Relaxed surfaces of Al3PSe3 (Cmc21)

Miller indices refer to the conventional cell with roughly a = 7.8 Å, b = 13.4 Å, c = 6.3 Å. A slab's termination, or an adsorbate's site, needn't be the most stable one. Unless it was free, the lattice is the bulk crystal's, which may come from another functional.

A (100) slab (18 Al, 6 P and 18 Se atoms), relaxed in r2SCAN:
42
Lattice="6.3635 0 0 0 13.477 0 0 0 25.6558" pbc="T T F"
Se 3.396 5.357 6.747
Se 0.214 8.12 6.747
Al 5.124 6.523 7.975
Al 1.942 6.954 7.975
Se 3.128 1.695 8.635
Al 2.545 3.953 8.594
Al 5.726 9.524 8.594
Se 6.31 11.782 8.635
P 0.52 5.283 8.912
P 3.702 8.194 8.912
Se 6.312 2.154 10.806
Al 3.852 2.256 10.818
Al 0.67 11.221 10.818
Se 3.131 11.323 10.806
Se 3.199 4.582 10.896
Se 0.017 8.895 10.896
Al 0.744 4.484 11.094
Al 3.926 8.993 11.094
Al 0.69 1.077 12.828
P 3.082 1.158 12.828
Se 6.187 5.679 12.828
Se 3.005 7.799 12.828
P 6.263 12.319 12.828
Al 3.872 12.4 12.828
Al 0.744 4.484 14.562
Al 3.926 8.993 14.562
Se 6.312 2.154 14.85
Al 3.852 2.256 14.838
Se 3.199 4.582 14.76
Se 0.017 8.895 14.76
Al 0.67 11.221 14.838
Se 3.131 11.323 14.85
P 0.52 5.283 16.743
P 3.702 8.194 16.743
Se 3.128 1.695 17.021
Se 6.31 11.782 17.021
Al 2.545 3.953 17.061
Al 5.726 9.524 17.061
Al 5.124 6.523 17.681
Al 1.942 6.954 17.681
Se 3.396 5.357 18.909
Se 0.214 8.12 18.909

A (010) slab (12 Al, 4 P and 12 Se atoms), relaxed in r2SCAN:
28
Lattice="6.3635 0 0 0 7.6889 0 0 0 25.286" pbc="T T F"
Se 3.275 0 6.81
P 3.187 3.844 6.93
Al 1.054 3.844 7.626
Al 3.864 1.894 8.042
Al 3.864 5.795 8.042
Se 0.004 1.787 8.087
Se 0.004 5.902 8.087
Al 0.755 1.966 10.43
Se 3.2 1.998 10.407
Al 0.755 5.723 10.43
Se 3.2 5.691 10.407
Al 3.936 0 11.517
P 6.325 0 11.519
Se 6.329 3.844 11.546
Se 3.148 3.844 13.74
Al 0.754 0 13.769
P 3.143 0 13.767
Se 0.018 1.998 14.879
Al 3.936 1.966 14.856
Se 0.018 5.691 14.879
Al 3.936 5.723 14.856
Se 3.185 1.787 17.199
Al 0.682 1.894 17.244
Al 0.682 5.795 17.244
Se 3.185 5.902 17.199
Al 4.236 3.844 17.66
P 0.005 3.844 18.356
Se 0.094 0 18.476
